Relaxed point defects in CsGaSb4 (Pnma)

Each is one defect in a periodic cell, named by the atoms that it adds and removes. Nearby atoms may have rearranged, and its site needn't be the most stable one. Unless it was free, the lattice is the bulk crystal's, which may come from another functional.

One interstitial Ga atom (Cs12Ga13Sb48, charge -1), loosely relaxed in r2SCAN:
73
Lattice="10.9606 0 0 0 12.7762 0 0 0 18.7039" pbc="T T T"
Sb 10.708 5.293 0.842
Sb 10.691 0.965 0.874
Sb 10.844 9.547 0.862
Cs 7.474 3.157 1.287
Cs 7.591 7.45 1.326
Cs 7.512 11.678 1.279
Sb 3.711 7.2 1.971
Sb 3.573 11.648 2.059
Sb 3.405 3.084 2.191
Ga 2.172 9.338 2.338
Ga 1.844 0.901 2.501
Ga 1.895 5.269 2.453
Ga 0.18 11.327 3.123
Sb 6.287 1.181 4.436
Sb 6.421 5.251 4.376
Sb 6.432 9.628 4.368
Sb 9.978 3.319 4.562
Sb 10.07 7.668 4.57
Sb 4.564 7.449 4.677
Sb 9.246 12.385 4.696
Sb 4.476 11.737 4.756
Sb 4.324 3.327 4.868
Sb 0.91 5.442 4.937
Sb 1.316 9.509 4.869
Sb 0.753 1.061 4.988
Ga 7.408 5.383 6.843
Ga 7.215 1.141 6.942
Ga 7.309 9.613 6.887
Sb 8.928 3.212 7.227
Sb 8.974 7.539 7.221
Sb 8.788 11.779 7.397
Cs 1.868 3.273 8.038
Cs 1.954 7.464 8.031
Cs 1.85 11.708 8.015
Sb 5.214 5.379 8.424
Sb 5.115 9.613 8.444
Sb 5.039 1.152 8.519
Sb 5.756 3.263 10.304
Sb 5.767 7.499 10.28
Sb 5.753 11.752 10.257
Cs 8.988 1.124 10.629
Cs 9.009 5.363 10.557
Cs 8.994 9.607 10.616
Sb 2.03 1.066 11.421
Sb 2.013 5.33 11.43
Sb 2.032 9.585 11.424
Ga 3.591 7.451 11.844
Ga 3.58 3.211 11.858
Ga 3.599 11.713 11.855
Sb 10.022 3.208 13.679
Sb 10.015 7.451 13.672
Sb 10.028 11.719 13.68
Sb 6.453 1.024 13.958
Sb 6.447 5.284 13.957
Sb 6.448 9.542 13.969
Sb 0.967 1.066 14.07
Sb 0.963 5.32 14.081
Sb 0.961 9.565 14.066
Sb 4.539 7.429 14.347
Sb 4.548 3.168 14.354
Sb 4.545 11.692 14.358
Ga 9.106 3.188 16.189
Ga 9.108 7.417 16.184
Ga 9.106 11.683 16.188
Sb 7.541 1.047 16.598
Sb 7.519 5.305 16.601
Sb 7.539 9.555 16.607
Cs 3.577 5.211 17.421
Cs 3.566 9.52 17.432
Cs 3.556 1.042 17.471
Sb 0.375 7.322 17.641
Sb 0.332 3.163 17.734
Sb 0.368 11.671 17.701

One interstitial Ga atom (Cs12Ga13Sb48, charge -3), relaxed in r2SCAN:
73
Lattice="10.9606 0 0 0 12.7762 0 0 0 18.7039" pbc="T T T"
Sb 10.741 5.306 0.929
Sb 10.731 1.064 0.978
Sb 10.731 9.564 0.975
Cs 7.544 11.69 1.143
Cs 7.496 3.263 1.212
Cs 7.516 7.374 1.215
Sb 3.542 11.698 1.853
Sb 3.484 3.173 2.066
Sb 3.467 7.444 2.074
Ga 1.998 0.984 2.545
Ga 1.999 9.64 2.538
Ga 1.936 5.299 2.567
Ga 5.142 11.737 3.996
Sb 6.712 1.122 4.093
Sb 6.667 9.5 4.116
Sb 6.469 5.364 4.311
Sb 9.881 3.181 4.543
Sb 4.694 3.128 4.644
Sb 10.025 7.463 4.561
Sb 4.603 7.586 4.68
Sb 10.037 11.726 4.67
Sb 0.869 5.278 5.006
Sb 1.043 1.017 5.069
Sb 1.07 9.63 5.076
Sb 3.569 11.677 6.029
Ga 7.186 1.025 6.692
Ga 7.241 9.577 6.702
Ga 7.348 5.323 6.832
Sb 8.828 3.12 7.205
Sb 8.896 7.492 7.199
Sb 8.754 11.709 7.24
Sb 4.807 0.888 7.965
Cs 1.922 7.393 8.023
Cs 1.932 3.245 8.067
Sb 4.926 9.611 8.129
Sb 5.198 5.332 8.464
Cs 1.285 11.713 8.558
Sb 5.634 11.73 9.918
Sb 5.83 3.18 10.2
Sb 5.837 7.503 10.19
Cs 8.981 5.32 10.53
Cs 8.904 1.067 10.607
Cs 8.937 9.601 10.589
Sb 2.099 5.324 11.436
Sb 2.081 1.116 11.502
Sb 2.091 9.526 11.495
Ga 3.651 11.713 11.733
Ga 3.735 3.227 11.794
Ga 3.734 7.421 11.804
Sb 10.089 3.2 13.703
Sb 10.079 7.449 13.7
Sb 10.081 11.71 13.718
Sb 6.515 1.063 13.919
Sb 6.556 5.286 13.896
Sb 6.54 9.537 13.912
Sb 1.021 1.054 14.134
Sb 1.041 5.314 14.08
Sb 1.016 9.561 14.125
Sb 4.63 11.696 14.23
Sb 4.623 3.21 14.322
Sb 4.649 7.418 14.32
Ga 9.15 3.197 16.21
Ga 9.146 7.44 16.211
Ga 9.14 11.706 16.223
Sb 7.557 1.067 16.575
Sb 7.561 5.317 16.587
Sb 7.553 9.571 16.576
Cs 3.576 1.055 17.37
Cs 3.563 9.567 17.363
Cs 3.576 5.316 17.465
Sb 0.36 3.164 17.796
Sb 0.355 7.451 17.804
Sb 0.335 11.701 17.828

One interstitial Ga atom (Cs12Ga13Sb48, charge +2, atomic moments summing to 0.5 μB), relaxed in r2SCAN:
73
Lattice="10.9606 0 0 0 12.7762 0 0 0 18.7039" pbc="T T T"
Sb 10.792 1.159 0.695
Sb 10.673 5.328 0.749
Sb 10.771 9.509 0.707
Cs 8.061 11.756 0.747
Cs 7.431 3.126 1.255
Cs 7.433 7.536 1.296
Sb 3.442 3.238 2.098
Sb 3.441 7.383 2.093
Ga 1.773 5.31 2.445
Ga 1.74 1.286 2.517
Ga 1.732 9.332 2.512
Sb 2.968 11.693 2.524
Ga 5.622 11.599 2.717
Sb 6.35 5.287 4.367
Sb 6.128 0.95 4.524
Sb 9.903 11.689 4.536
Sb 9.814 3.207 4.603
Sb 9.819 7.43 4.621
Sb 6.128 9.592 4.596
Sb 4.364 3.249 4.775
Sb 4.352 7.338 4.775
Sb 0.793 5.304 4.943
Sb 0.772 1.091 4.987
Sb 0.792 9.505 4.989
Sb 4.135 11.704 5.212
Ga 7.228 5.307 6.882
Ga 7.321 1.016 6.956
Ga 7.328 9.574 7.018
Sb 8.925 11.689 7.217
Sb 8.821 3.197 7.26
Sb 8.837 7.4 7.279
Cs 1.868 3.183 8.132
Cs 1.864 7.439 8.134
Cs 1.789 11.694 8.288
Sb 5.131 1.031 8.492
Sb 5.09 5.323 8.466
Sb 5.14 9.58 8.546
Sb 5.806 3.193 10.249
Sb 5.819 7.412 10.293
Sb 5.815 11.714 10.333
Cs 9.058 1.071 10.628
Cs 9.05 5.31 10.623
Cs 9.054 9.575 10.639
Sb 2.107 5.325 11.442
Sb 2.101 1.075 11.485
Sb 2.105 9.572 11.487
Ga 3.664 3.204 11.86
Ga 3.665 7.445 11.876
Ga 3.641 11.714 11.907
Sb 10.112 3.211 13.638
Sb 10.118 7.451 13.638
Sb 10.145 11.714 13.634
Sb 6.542 1.062 13.871
Sb 6.538 9.58 13.884
Sb 6.553 5.331 13.965
Sb 1.033 1.072 14.115
Sb 1.045 5.316 14.073
Sb 1.043 9.558 14.118
Sb 4.66 3.202 14.327
Sb 4.649 7.473 14.348
Sb 4.664 11.726 14.363
Ga 9.182 3.232 16.121
Ga 9.19 7.439 16.122
Ga 9.195 11.717 16.094
Sb 7.631 1.1 16.493
Sb 7.63 9.564 16.51
Sb 7.622 5.339 16.612
Cs 3.688 1.081 17.438
Cs 3.714 5.328 17.375
Cs 3.693 9.594 17.457
Sb 0.465 3.268 17.6
Sb 0.462 7.4 17.615
Sb 0.481 11.714 17.648

One interstitial Ga atom (Cs12Ga13Sb48, charge -2, atomic moments summing to 0.4 μB), relaxed in r2SCAN:
73
Lattice="10.9606 0 0 0 12.7762 0 0 0 18.7039" pbc="T T T"
Sb 10.732 5.309 0.919
Sb 10.719 1.063 0.96
Sb 10.723 9.569 0.965
Cs 7.488 3.246 1.22
Cs 7.514 7.389 1.21
Cs 7.537 11.687 1.154
Sb 3.534 11.714 1.854
Sb 3.482 3.176 2.067
Sb 3.476 7.44 2.063
Ga 1.979 0.996 2.524
Ga 1.933 5.306 2.543
Ga 2.002 9.638 2.496
Ga 5.092 11.713 4.015
Sb 6.671 1.096 4.117
Sb 6.627 9.49 4.135
Sb 6.462 5.354 4.296
Sb 9.913 3.206 4.542
Sb 10.082 7.485 4.602
Sb 4.682 3.126 4.65
Sb 4.589 7.548 4.678
Sb 10.072 11.706 4.681
Sb 1.013 1.048 5.048
Sb 0.912 5.277 5.005
Sb 1.14 9.65 5.055
Sb 3.549 11.712 6.084
Ga 7.268 1.032 6.686
Ga 7.253 9.571 6.703
Ga 7.37 5.329 6.802
Sb 8.868 3.145 7.202
Sb 8.908 7.493 7.221
Sb 8.777 11.69 7.245
Cs 1.906 7.411 8.041
Sb 4.944 0.932 8.066
Cs 1.946 3.212 8.061
Sb 4.951 9.612 8.145
Sb 5.173 5.356 8.366
Cs 1.26 11.704 8.618
Sb 5.646 11.696 9.978
Sb 5.732 3.151 10.08
Sb 5.806 7.451 10.175
Cs 8.965 5.294 10.537
Cs 8.907 1.068 10.608
Cs 8.93 9.581 10.614
Sb 2.068 5.328 11.431
Sb 2.066 1.111 11.509
Sb 2.084 9.518 11.51
Ga 3.693 3.232 11.778
Ga 3.716 7.407 11.807
Ga 3.632 11.71 11.757
Sb 10.081 3.199 13.705
Sb 10.078 7.446 13.704
Sb 10.084 11.712 13.715
Sb 6.528 1.056 13.913
Sb 6.569 5.314 13.913
Sb 6.529 9.55 13.913
Sb 1.013 1.057 14.146
Sb 1.031 5.309 14.082
Sb 1.011 9.56 14.141
Sb 4.627 11.708 14.242
Sb 4.643 3.219 14.276
Sb 4.644 7.424 14.315
Ga 9.148 3.196 16.21
Ga 9.146 7.442 16.211
Ga 9.137 11.709 16.217
Sb 7.555 1.07 16.572
Sb 7.561 5.317 16.59
Sb 7.556 9.573 16.569
Cs 3.58 1.073 17.361
Cs 3.583 5.309 17.442
Cs 3.568 9.571 17.365
Sb 0.36 3.168 17.792
Sb 0.357 7.455 17.799
Sb 0.337 11.702 17.815

One interstitial Sb atom (Cs12Ga12Sb49, charge +1), relaxed in r2SCAN:
73
Lattice="10.9606 0 0 0 12.7762 0 0 0 18.7039" pbc="T T T"
Cs 6.802 12.006 0.698
Sb 10.674 9.615 0.947
Sb 10.499 1.033 0.958
Sb 10.598 5.299 1.008
Cs 7.382 3.213 1.245
Cs 7.33 7.396 1.234
Sb 3.427 3.125 2.029
Sb 3.421 7.411 2.046
Sb 3.329 11.715 2.064
Ga 1.768 1.061 2.442
Ga 1.877 5.257 2.5
Ga 1.89 9.547 2.54
Sb 8.654 10.296 3.158
Sb 6.441 0.949 4.291
Sb 6.343 5.245 4.347
Sb 6.146 9.555 4.522
Sb 10.063 3.255 4.608
Sb 10.177 7.43 4.587
Sb 4.475 3.075 4.697
Sb 4.348 7.275 4.73
Sb 4.351 11.799 4.728
Sb 1.039 1.197 5.008
Sb 10.335 11.63 4.998
Sb 1.145 5.247 5.069
Sb 1.229 9.423 5.117
Ga 7.359 1.051 6.802
Ga 7.356 5.294 6.82
Ga 7.344 9.528 6.919
Sb 8.937 3.174 7.22
Sb 8.951 7.419 7.174
Sb 8.859 11.672 7.394
Cs 1.986 3.183 8.175
Cs 1.953 7.396 8.21
Cs 2.001 11.72 8.182
Sb 5.199 1.051 8.412
Sb 5.213 5.339 8.441
Sb 5.19 9.558 8.508
Sb 5.825 3.184 10.242
Sb 5.838 7.43 10.318
Sb 5.838 11.724 10.282
Cs 9.068 1.099 10.634
Cs 9.062 5.327 10.587
Cs 9.057 9.54 10.659
Sb 2.06 1.063 11.475
Sb 2.061 5.323 11.464
Sb 2.066 9.581 11.469
Ga 3.642 3.195 11.812
Ga 3.634 7.445 11.846
Ga 3.641 11.714 11.838
Sb 10.094 3.233 13.718
Sb 10.102 7.447 13.742
Sb 10.075 11.715 13.71
Sb 6.476 1.077 13.829
Sb 6.478 5.328 13.928
Sb 6.478 9.568 13.909
Sb 0.998 1.063 14.116
Sb 1.05 5.316 14.119
Sb 1.021 9.583 14.119
Sb 4.586 3.204 14.298
Sb 4.578 7.46 14.334
Sb 4.609 11.725 14.319
Ga 9.12 3.26 16.187
Ga 9.077 7.451 16.201
Ga 9.046 11.74 16.163
Sb 7.527 1.153 16.457
Sb 7.501 5.338 16.586
Sb 7.514 9.58 16.556
Cs 3.462 1.084 17.347
Cs 3.509 5.302 17.4
Cs 3.485 9.579 17.38
Sb 0.224 11.745 17.804
Sb 0.25 3.178 17.865
Sb 0.228 7.419 17.865

One interstitial Sb atom (Cs12Ga12Sb49, charge +3), relaxed in r2SCAN:
73
Lattice="10.9606 0 0 0 12.7762 0 0 0 18.7039" pbc="T T T"
Cs 6.51 11.687 0.4
Sb 10.565 5.331 1.09
Cs 7.268 7.454 1.144
Sb 10.487 9.686 1.142
Sb 10.496 0.933 1.16
Cs 7.281 3.181 1.181
Sb 3.346 3.169 2.042
Sb 3.372 7.474 2.043
Sb 3.286 11.703 2.085
Ga 1.811 1.049 2.596
Ga 1.86 5.322 2.559
Ga 1.805 9.571 2.562
Sb 8.663 11.781 3.009
Sb 6.375 5.331 4.3
Sb 6.525 9.625 4.276
Sb 6.502 0.941 4.365
Sb 4.558 3.138 4.628
Sb 10.066 7.435 4.64
Sb 4.523 7.48 4.649
Sb 10.064 3.212 4.651
Sb 4.529 11.665 4.669
Sb 1.141 1.236 5.148
Sb 1.018 5.309 5.077
Sb 1.125 9.42 5.117
Sb 10.401 11.733 5.198
Ga 7.324 5.319 6.804
Ga 7.352 9.552 6.84
Ga 7.369 1.082 6.905
Sb 8.913 7.432 7.233
Sb 8.92 3.215 7.251
Sb 8.815 11.693 7.502
Cs 1.932 7.416 8.241
Cs 2.028 11.705 8.249
Cs 1.926 3.247 8.256
Sb 5.166 1.081 8.409
Sb 5.167 5.329 8.385
Sb 5.17 9.57 8.385
Sb 5.812 3.212 10.22
Sb 5.821 7.446 10.21
Sb 5.821 11.705 10.216
Cs 9.049 5.328 10.647
Cs 9.071 1.127 10.703
Cs 9.076 9.524 10.705
Sb 2.066 1.063 11.466
Sb 2.063 5.329 11.482
Sb 2.065 9.583 11.472
Ga 3.641 3.199 11.804
Ga 3.649 7.457 11.794
Ga 3.65 11.714 11.822
Sb 10.109 11.716 13.74
Sb 6.476 1.094 13.804
Sb 10.148 3.23 13.777
Sb 10.149 7.418 13.782
Sb 6.465 9.559 13.785
Sb 6.469 5.323 13.892
Sb 1.047 1.049 14.123
Sb 1.044 9.577 14.127
Sb 1.111 5.311 14.152
Sb 4.581 3.208 14.29
Sb 4.581 7.464 14.281
Sb 4.636 11.726 14.3
Ga 9.008 11.729 16.149
Ga 9.059 3.279 16.194
Ga 9.054 7.409 16.198
Sb 7.502 1.14 16.445
Sb 7.494 9.532 16.419
Sb 7.435 5.334 16.567
Cs 3.355 1.105 17.321
Cs 3.364 9.567 17.319
Cs 3.418 5.338 17.383
Sb 0.106 11.711 17.92
Sb 0.038 3.149 18.024
Sb 0.069 7.505 17.988

One interstitial Sb atom (Cs12Ga12Sb49, charge -1), relaxed in r2SCAN:
73
Lattice="10.9606 0 0 0 12.7762 0 0 0 18.7039" pbc="T T T"
Sb 10.449 1.047 0.737
Sb 10.568 5.367 0.885
Sb 10.69 9.624 0.883
Cs 7.315 11.682 1.238
Cs 7.42 7.549 1.284
Cs 7.269 3.261 1.37
Sb 3.239 3.109 1.909
Sb 3.472 7.418 2.126
Sb 3.418 11.769 2.073
Ga 1.618 0.967 2.346
Ga 1.811 5.313 2.444
Ga 1.92 9.581 2.48
Sb 6.82 1.003 4.426
Sb 6.64 5.575 4.43
Sb 6.408 9.673 4.402
Sb 3.184 2.546 4.632
Sb 9.863 3.226 4.593
Sb 9.933 7.422 4.598
Sb 9.732 11.471 4.59
Sb 4.48 12.115 4.723
Sb 4.532 7.521 4.793
Sb 0.601 0.896 4.877
Sb 0.892 9.537 4.925
Sb 0.969 5.185 4.965
Sb 5.606 3.283 5.712
Ga 7.368 9.574 6.905
Ga 7.604 0.962 6.993
Ga 7.558 5.461 6.982
Sb 9.076 3.227 7.316
Sb 9.118 7.572 7.325
Sb 9.096 11.571 7.359
Cs 2.06 11.722 7.946
Cs 2.019 7.431 7.995
Cs 1.996 3.172 8.096
Sb 5.304 1.065 8.411
Sb 5.284 5.364 8.454
Sb 5.203 9.566 8.497
Sb 5.835 3.198 10.264
Sb 5.829 11.695 10.303
Sb 5.814 7.478 10.356
Cs 9.062 1.068 10.587
Cs 9.049 5.358 10.601
Cs 9.046 9.569 10.642
Sb 2.055 1.064 11.411
Sb 2.048 5.326 11.415
Sb 2.045 9.596 11.411
Ga 3.632 3.197 11.813
Ga 3.599 7.462 11.849
Ga 3.629 11.715 11.83
Sb 10.019 11.725 13.645
Sb 10.019 3.214 13.665
Sb 10.048 7.459 13.684
Sb 6.457 1.062 13.936
Sb 6.431 5.343 13.949
Sb 6.416 9.567 13.922
Sb 0.959 1.066 14.048
Sb 0.985 5.305 14.063
Sb 0.975 9.594 14.058
Sb 4.551 3.206 14.321
Sb 4.547 11.727 14.339
Sb 4.509 7.467 14.36
Ga 9.049 11.712 16.134
Ga 9.072 3.218 16.167
Ga 9.076 7.469 16.175
Sb 7.509 1.083 16.59
Sb 7.504 5.341 16.594
Sb 7.493 9.588 16.556
Cs 3.478 1.057 17.367
Cs 3.519 5.34 17.43
Cs 3.514 9.594 17.466
Sb 0.268 11.71 17.677
Sb 0.263 3.236 17.762
Sb 0.275 7.471 17.758

One interstitial Sb atom (Cs12Ga12Sb49, charge -3), relaxed in r2SCAN:
73
Lattice="10.9606 0 0 0 12.7762 0 0 0 18.7039" pbc="T T T"
Cs 6.797 11.762 0.776
Sb 10.649 5.343 0.862
Sb 10.448 9.557 1.078
Sb 10.327 0.928 1.222
Cs 7.387 3.243 1.215
Cs 7.388 7.411 1.263
Sb 3.358 3.121 2.042
Sb 3.489 7.415 1.989
Sb 3.259 11.689 2.022
Ga 1.875 5.318 2.444
Ga 1.713 1.025 2.543
Ga 1.814 9.491 2.455
Sb 9.051 11.551 3.301
Sb 6.442 1.028 4.205
Sb 6.343 5.257 4.243
Sb 6.523 9.638 4.189
Sb 10.094 7.554 4.549
Sb 10.145 3.152 4.615
Sb 4.514 11.707 4.604
Sb 4.382 3.162 4.72
Sb 4.487 7.429 4.689
Sb 0.983 5.367 4.973
Sb 1.396 9.212 5.045
Sb 1.311 1.3 5.149
Sb 10.652 11.659 5.498
Ga 7.331 1.084 6.733
Ga 7.38 5.335 6.7
Ga 7.38 9.636 6.74
Sb 8.92 3.196 7.197
Sb 8.925 7.49 7.162
Sb 8.656 11.776 7.676
Cs 1.928 3.316 8.136
Cs 1.963 7.383 8.156
Cs 2.045 11.71 8.162
Sb 5.137 1.158 8.319
Sb 5.209 5.366 8.32
Sb 5.175 9.561 8.308
Sb 5.829 11.751 10.083
Sb 5.771 3.235 10.182
Sb 5.769 7.471 10.182
Cs 8.997 5.353 10.533
Cs 9.023 1.135 10.674
Cs 8.974 9.606 10.674
Sb 2.063 1.08 11.424
Sb 2.046 9.6 11.429
Sb 2.022 5.336 11.45
Ga 3.668 11.727 11.743
Ga 3.624 3.231 11.804
Ga 3.617 7.46 11.809
Sb 10.032 3.249 13.725
Sb 10.044 7.439 13.679
Sb 6.516 1.062 13.85
Sb 10.073 11.731 13.761
Sb 6.522 5.314 13.919
Sb 6.523 9.554 13.875
Sb 1.021 1.091 14.071
Sb 1.017 5.325 14.123
Sb 1.017 9.554 14.078
Sb 4.606 11.721 14.243
Sb 4.597 3.203 14.29
Sb 4.588 7.459 14.298
Ga 9.154 3.233 16.241
Ga 9.154 7.438 16.195
Ga 9.114 11.724 16.257
Sb 7.524 1.111 16.502
Sb 7.537 9.557 16.529
Sb 7.529 5.341 16.584
Cs 3.42 1.058 17.338
Cs 3.441 9.583 17.348
Cs 3.478 5.273 17.413
Sb 0.345 7.445 17.756
Sb 0.284 3.129 17.878
Sb 0.181 11.718 18.027

One interstitial Sb atom (Cs12Ga12Sb49, charge +2, atomic moments summing to 0.4 μB), relaxed in r2SCAN:
73
Lattice="10.9606 0 0 0 12.7762 0 0 0 18.7039" pbc="T T T"
Cs 6.549 11.676 0.475
Sb 10.565 5.334 1.046
Sb 10.453 9.589 1.046
Sb 10.505 0.891 1.181
Cs 7.295 3.172 1.186
Cs 7.284 7.432 1.17
Sb 3.364 7.483 2.036
Sb 3.344 3.179 2.072
Sb 3.285 11.687 2.083
Ga 1.837 5.328 2.539
Ga 1.751 9.571 2.516
Ga 1.827 1.044 2.603
Sb 8.713 11.786 3.068
Sb 6.402 1.043 4.307
Sb 6.374 5.307 4.298
Sb 6.55 9.693 4.291
Sb 10.08 3.204 4.647
Sb 4.574 7.502 4.615
Sb 10.011 7.471 4.629
Sb 4.435 3.224 4.714
Sb 4.511 11.697 4.678
Sb 0.981 5.352 5.057
Sb 1.128 9.402 5.098
Sb 1.18 1.249 5.165
Sb 10.447 11.738 5.227
Ga 7.343 1.096 6.83
Ga 7.331 5.327 6.799
Ga 7.372 9.565 6.855
Sb 8.914 3.209 7.241
Sb 8.922 7.437 7.249
Sb 8.812 11.728 7.499
Cs 1.923 3.273 8.242
Cs 1.951 7.416 8.225
Cs 2.034 11.7 8.243
Sb 5.166 1.087 8.394
Sb 5.175 5.334 8.389
Sb 5.179 9.578 8.389
Sb 5.811 3.208 10.22
Sb 5.823 7.452 10.219
Sb 5.815 11.72 10.217
Cs 9.054 5.318 10.649
Cs 9.065 1.132 10.715
Cs 9.065 9.544 10.708
Sb 2.057 1.067 11.466
Sb 2.056 5.324 11.484
Sb 2.06 9.58 11.476
Ga 3.64 3.197 11.804
Ga 3.646 7.451 11.799
Ga 3.641 11.714 11.816
Sb 10.116 7.422 13.746
Sb 6.468 1.08 13.821
Sb 10.135 3.22 13.782
Sb 6.471 9.56 13.814
Sb 10.096 11.716 13.751
Sb 6.477 5.312 13.902
Sb 1.042 1.046 14.127
Sb 1.08 5.323 14.149
Sb 1.022 9.567 14.127
Sb 4.577 3.202 14.293
Sb 4.587 7.455 14.285
Sb 4.616 11.718 14.296
Ga 9.06 3.258 16.208
Ga 9.078 7.401 16.188
Ga 9.02 11.714 16.179
Sb 7.502 9.517 16.45
Sb 7.499 1.123 16.457
Sb 7.45 5.332 16.574
Cs 3.376 1.093 17.341
Cs 3.391 9.561 17.319
Cs 3.434 5.305 17.388
Sb 0.179 7.432 17.884
Sb 0.137 11.691 17.917
Sb 0.047 3.106 18.04

Cs in place of one Ga atom (Cs13Ga11Sb48, charge +2, atomic moments summing to 0.9 μB), relaxed in r2SCAN:
72
Lattice="10.9606 0 0 0 12.7762 0 0 0 18.7039" pbc="T T T"
Sb 10.551 1.036 0.738
Sb 10.577 5.343 0.837
Sb 10.557 9.519 0.826
Cs 7.442 3.2 1.175
Cs 7.318 7.407 1.155
Cs 7.436 11.656 1.174
Sb 3.863 4.097 2.036
Sb 3.866 10.735 2.035
Sb 3.59 7.483 2.067
Ga 1.656 5.363 2.539
Ga 1.619 9.523 2.545
Cs 2.225 1.021 3.176
Sb 6.32 1.036 4.238
Sb 6.612 5.38 4.446
Sb 6.667 9.449 4.427
Sb 9.799 3.303 4.562
Sb 9.765 11.696 4.622
Sb 4.607 3.384 4.722
Sb 4.646 7.452 4.747
Sb 9.881 7.471 4.722
Sb 4.661 11.461 4.713
Sb 0.83 5.326 5.043
Sb 0.791 9.615 5.049
Sb 0.032 1.115 5.938
Ga 7.156 1.039 6.802
Ga 7.333 5.435 6.998
Ga 7.335 9.445 7.001
Sb 8.767 3.157 7.227
Sb 8.742 11.696 7.287
Sb 9.024 7.433 7.435
Cs 1.961 7.442 8.083
Cs 1.938 3.323 8.21
Cs 1.921 11.589 8.175
Sb 5.016 1.058 8.383
Sb 5.146 5.343 8.487
Sb 5.133 9.521 8.467
Sb 5.767 3.138 10.222
Sb 5.759 11.726 10.201
Sb 5.797 7.44 10.328
Cs 9.059 1.048 10.586
Cs 9.024 5.255 10.646
Cs 9.022 9.603 10.651
Sb 2.043 1.056 11.432
Sb 2.049 5.317 11.449
Sb 2.045 9.567 11.437
Ga 3.612 3.182 11.831
Ga 3.601 7.443 11.849
Ga 3.61 11.703 11.816
Sb 10.093 3.157 13.677
Sb 10.057 7.428 13.662
Sb 10.085 11.708 13.672
Sb 6.486 1.037 13.881
Sb 6.471 5.284 13.892
Sb 6.471 9.568 13.894
Sb 1.029 1.027 14.094
Sb 0.993 5.294 14.086
Sb 0.987 9.543 14.073
Sb 4.584 3.162 14.307
Sb 4.599 7.439 14.306
Sb 4.58 11.716 14.292
Ga 9.052 3.184 16.114
Ga 9.077 7.44 16.13
Ga 9.052 11.7 16.111
Sb 7.509 1.052 16.544
Sb 7.512 5.316 16.543
Sb 7.514 9.563 16.547
Cs 3.52 9.536 17.249
Cs 3.521 5.337 17.273
Cs 3.58 1.045 17.493
Sb 0.265 3.18 17.746
Sb 0.296 7.431 17.703
Sb 0.269 11.676 17.737

Cs in place of one Ga atom (Cs13Ga11Sb48, charge +4), loosely relaxed in r2SCAN:
72
Lattice="10.9606 0 0 0 12.7762 0 0 0 18.7039" pbc="T T T"
Sb 10.705 1.039 0.772
Sb 10.601 5.345 0.838
Sb 10.568 9.524 0.825
Cs 7.428 3.165 1.076
Cs 7.303 7.421 1.12
Cs 7.47 11.702 1.14
Sb 3.92 10.714 2.039
Sb 3.88 4.078 2.088
Sb 3.583 7.523 2.112
Ga 1.687 5.378 2.557
Ga 1.621 9.625 2.558
Cs 2.249 0.976 3.278
Sb 6.299 1.012 4.221
Sb 9.756 3.455 4.353
Sb 6.647 5.357 4.409
Sb 6.735 9.439 4.424
Sb 9.879 7.609 4.693
Sb 4.696 11.412 4.723
Sb 9.648 11.849 4.718
Sb 4.626 3.394 4.775
Sb 4.699 7.458 4.768
Sb 0.771 5.411 5.033
Sb 0.755 9.789 5.052
Sb 10.916 1.377 5.909
Ga 7.067 0.923 6.783
Ga 7.389 5.597 6.939
Sb 8.79 2.974 7.045
Ga 7.325 9.448 7.017
Sb 9.12 7.493 7.426
Sb 8.707 11.676 7.389
Cs 2.028 7.453 8.082
Cs 1.882 11.663 8.215
Cs 2.013 3.374 8.263
Sb 5.005 1.053 8.439
Sb 5.27 5.303 8.508
Sb 5.133 9.52 8.486
Sb 5.793 11.714 10.218
Sb 5.824 3.114 10.264
Sb 5.847 7.44 10.327
Cs 9.098 1.038 10.61
Cs 9.082 5.252 10.595
Cs 9.056 9.585 10.67
Sb 2.092 9.57 11.448
Sb 2.092 1.062 11.47
Sb 2.096 5.327 11.486
Ga 3.651 11.709 11.837
Ga 3.652 3.2 11.851
Ga 3.652 7.455 11.851
Sb 10.121 3.167 13.63
Sb 10.087 7.419 13.64
Sb 10.132 11.7 13.634
Sb 6.482 1.033 13.831
Sb 6.493 5.287 13.843
Sb 6.478 9.572 13.874
Sb 1.041 1.04 14.115
Sb 1.012 5.295 14.107
Sb 1.016 9.534 14.077
Sb 4.621 3.173 14.324
Sb 4.632 7.432 14.321
Sb 4.598 11.713 14.321
Ga 9.007 3.19 16.012
Ga 9.019 11.698 16.018
Ga 9.069 7.453 16.082
Sb 7.518 1.048 16.479
Sb 7.519 5.325 16.497
Sb 7.519 9.565 16.523
Cs 3.506 5.324 17.309
Cs 3.498 9.525 17.254
Cs 3.56 1.044 17.498
Sb 0.158 3.171 17.735
Sb 0.262 7.437 17.692
Sb 0.18 11.69 17.725
